Relaxed surfaces of Cu2O3 (R-3c)

Miller indices refer to the conventional cell with roughly a = 5.0 Å, c = 13.5 Å. A slab's termination, or an adsorbate's site, needn't be the most stable one. Unless it was free, the lattice is the bulk crystal's, which may come from another functional.

A (10-14) slab (32 Cu and 48 O atoms, net moment 4 μB), relaxed in r2SCAN+rVV10+U:
80
Lattice="7.2193 0 0 0 9.8234 0 0 0 24.6675" pbc="T T F"
O 1.27 1.949 7.38
O 4.846 7.667 7.38
O 0.21 2.875 7.549
O 6.274 0.452 7.632
O 3.809 6.733 7.567
O 2.577 9.183 7.615
Cu 0.848 0.091 7.957
O 2.706 4.095 7.977
O 6.316 5.566 8.008
Cu 4.426 9.535 8.07
Cu 0.87 4.759 8.212
Cu 4.483 4.882 8.179
Cu 5.888 2.098 8.33
Cu 2.271 7.505 8.324
O 0.621 8.22 8.658
O 4.261 1.434 8.818
Cu 2.394 2.488 8.819
Cu 5.994 7.194 8.81
O 5.311 3.589 9.271
O 1.682 6.032 9.383
O 1.687 1.045 9.823
O 5.324 8.702 9.795
O 6.456 1.61 10.521
O 2.716 3.153 10.523
O 6.338 6.601 10.529
O 2.832 8.168 10.509
Cu 4.593 2.326 10.632
Cu 0.976 7.437 10.61
Cu 0.906 2.407 10.826
Cu 4.515 7.384 10.829
Cu 5.876 4.843 11.097
Cu 2.271 4.951 11.139
O 0.427 4.128 11.334
O 4.063 5.656 11.338
Cu 2.372 0.003 11.42
Cu 6.02 9.775 11.409
O 0.564 9.06 11.482
O 4.185 0.698 11.632
O 5.081 3.463 12.08
O 1.455 6.374 12.111
O 1.603 1.449 12.587
O 5.228 8.361 12.556
O 2.498 4.214 13.036
Cu 4.311 4.909 13.247
O 6.119 5.675 13.186
O 6.256 0.783 13.333
Cu 0.663 4.96 13.259
O 2.621 9.079 13.329
Cu 4.412 9.784 13.529
Cu 0.807 0.068 13.57
Cu 5.777 2.505 13.841
Cu 2.168 7.351 13.839
Cu 2.09 2.586 14.036
O 3.967 1.759 14.145
O 0.227 3.302 14.146
Cu 5.707 7.299 14.058
O 0.346 8.134 14.139
O 3.852 6.568 14.159
O 4.996 3.866 14.844
O 1.359 6.033 14.872
O 5.002 8.703 15.285
O 1.372 1.323 15.396
Cu 4.289 2.423 15.849
O 2.423 3.478 15.85
Cu 0.69 7.541 15.857
O 6.063 6.515 16.009
Cu 0.795 2.814 16.338
Cu 4.413 7.23 16.343
Cu 2.2 0.029 16.488
Cu 5.814 0.153 16.456
Cu 2.257 5.2 16.597
O 3.977 0.816 16.691
Cu 5.836 4.82 16.711
O 0.368 9.169 16.659
O 0.409 4.459 17.035
O 6.473 2.037 17.118
O 4.107 5.552 17.053
O 2.875 8.002 17.101
O 5.413 2.963 17.288
O 1.837 7.068 17.288

A (12-32) slab (28 Cu and 42 O atoms, net moment 8 μB), relaxed in r2SCAN+rVV10+U:
70
Lattice="7.2193 0 0 2.8057 8.2687 0 0 0 24.7383" pbc="T T F"
O 4.282 0.553 5.935
O 8.015 8.206 6.416
O 3.965 5.135 7.098
O 5.888 6.524 7.395
Cu 5.744 4.673 7.572
Cu 2.23 4.696 7.715
O 5.244 2.96 7.936
Cu 4.138 6.705 8.02
O 7.546 4.586 8.071
Cu 7.587 6.895 8.108
O 0.639 1.814 8.313
O 2.281 6.543 8.415
O 2.681 3.188 8.8
Cu 2.371 1.352 8.872
Cu 6.071 1.396 8.859
O 4.645 7.911 9.292
O 4.159 1.097 9.378
Cu 4.405 3.32 9.577
Cu 7.936 3.353 9.563
O 7.218 6.818 9.946
O 6.433 0.205 10.305
O 6.113 3.163 10.271
Cu 5.452 6.489 10.506
Cu 9.07 6.519 10.49
O 1.397 2.041 10.812
O 8.558 4.695 10.905
Cu 0.985 0.209 11.126
Cu 4.597 0.2 11.071
O 3.645 6.475 11.168
O 3.863 3.639 11.344
O 5.63 8.253 11.773
O 5.901 5.265 11.882
Cu 2.075 3.288 12.076
Cu 5.672 3.326 12.116
O 8.235 7.099 12.275
O 5.132 1.494 12.464
Cu 7.694 5.268 12.622
Cu 4.073 5.306 12.662
O 7.466 3.329 12.856
O 0.517 0.341 12.966
O 2.284 4.955 13.394
Cu 2.357 0.116 13.612
O 2.502 2.119 13.57
Cu 5.964 0.125 13.668
O 4.808 3.898 13.833
O 4.751 6.553 13.926
Cu 4.297 2.075 14.248
Cu 7.914 2.104 14.233
O 4.128 0.12 14.433
O 7.254 5.43 14.467
O 6.149 1.776 14.792
Cu 5.431 5.241 15.175
Cu 8.962 5.274 15.161
O 1.502 0.682 15.447
O 9.208 7.497 15.36
O 3.466 5.406 15.939
Cu 3.777 7.242 15.866
Cu 7.296 7.197 15.88
O 3.867 2.05 16.323
O 5.508 6.78 16.425
Cu 5.779 1.699 16.63
Cu 2.009 1.889 16.718
O 5.821 4.007 16.667
O 8.123 5.634 16.802
Cu 3.917 3.898 17.023
Cu 7.623 3.921 17.167
O 7.479 2.07 17.343
O 2.183 3.459 17.641
O 5.352 0.387 18.322
O 9.084 8.041 18.803

A (11-23) slab (20 Cu and 30 O atoms, net moment 4 μB), relaxed in r2SCAN+rVV10+U:
50
Lattice="5.291 0 0 2.2798 8.1961 0 0 0 25.0895" pbc="T T F"
O 6.863 8.178 7.486
O 1.904 0.034 7.939
O 6.865 5.666 7.861
Cu 2.867 6.966 7.929
Cu 5.566 6.994 7.997
Cu 4.393 1.732 8.186
O 1.034 2.444 8.233
O 4.215 5.867 8.394
O 3.513 3.317 8.551
Cu 1.726 4.044 9.146
Cu 1.542 1.127 9.426
O 4.602 1.535 10.081
O 5.472 4.457 10.269
Cu 4.384 6.098 10.326
O 6.152 6.98 10.289
Cu 3.891 3.281 10.481
O 2.81 4.979 10.499
O 2.021 2.529 10.566
O 3.56 7.885 10.612
Cu 4.705 0.139 11.36
Cu 6.577 5.533 11.557
O 4.77 6.024 12.247
O 3.193 0.712 12.432
Cu 2.072 2.356 12.488
O 3.874 3.199 12.452
O 2.148 6.9 12.637
Cu 3.95 7.742 12.602
O 0.549 1.19 12.657
O 1.252 4.074 12.842
Cu 4.736 4.566 13.532
Cu 4.328 1.764 13.729
O 2.462 2.214 14.477
O 4.001 7.569 14.523
O 3.212 5.119 14.59
Cu 2.131 6.817 14.609
O 5.161 3.119 14.801
Cu 1.638 4.001 14.764
O 5.841 5.641 14.821
O 4.431 0.367 15.008
Cu 2.2 0.776 15.664
Cu 4.297 6.055 15.944
O 2.509 6.781 16.539
O 1.807 4.232 16.696
Cu 4.641 0.171 16.903
O 4.988 7.655 16.857
Cu 5.747 3.105 17.093
O 1.839 1.868 17.151
Cu 3.155 3.133 17.16
O 4.448 4.433 17.228
O 4.45 1.921 17.604

A (01-12) slab (12 Cu and 18 O atoms, net moment 0.2 μB), relaxed in r2SCAN+rVV10+U:
30
Lattice="4.9117 0 0 0 5.291 0 0 0 23.5142" pbc="T T F"
O 1.64 0.708 7.058
O 0.803 3.325 7.052
Cu 0.032 1.593 7.38
Cu 2.424 4.234 7.36
O 3.931 0.083 7.967
O 3.469 2.713 7.97
Cu 2.441 1.196 8.803
Cu 0.038 3.853 8.816
O 1.672 4.77 9.347
O 0.824 2.136 9.354
O 3.229 1.22 10.618
O 4.137 3.869 10.628
Cu 4.909 2.081 11.068
Cu 2.455 4.736 11.072
O 0.959 0.544 11.758
O 1.497 3.198 11.756
Cu 2.459 1.661 12.446
Cu 0.001 4.297 12.442
O 4.139 2.523 12.897
O 3.231 5.165 12.886
O 1.632 1.607 14.16
O 0.784 4.263 14.167
Cu 0.015 2.547 14.711
Cu 2.418 5.181 14.698
O 3.898 1.029 15.544
O 3.436 3.659 15.547
Cu 2.423 2.15 16.135
Cu 0.031 4.799 16.155
O 1.652 0.417 16.463
O 0.816 3.034 16.457
